Relaxed crystal structures

CuHg2GaSe4 (I-42m), relaxed in HSEsol:
{"group": "I-42m", "cell": {"a": 5.807, "c": 11.716}, "sites": [["Cu", "2a", 0, 0, 0], ["Hg", "4d", 0, 0.5, 0.25], ["Ga", "2b", 0, 0, 0.5], ["Se", "8i", 0.2508, 0.2508, 0.11]]}

Cu2HgSiSe3S (Pmn21), relaxed in r2SCAN+rVV10:
{"group": "Pmn2_1", "cell": {"a": 7.916, "b": 6.626, "c": 6.497}, "sites": [["Cu", "4b", 0.2641, 0.3127, 0], ["Hg", "2a", 0, 0.8431, 0.0134], ["Si", "2a", 0, 0.1689, 0.4965], ["Se", "4b", 0.2263, 0.3432, 0.366], ["Se", "2a", 0, 0.2108, 0.8472], ["S", "2a", 0, 0.8559, 0.41]]}
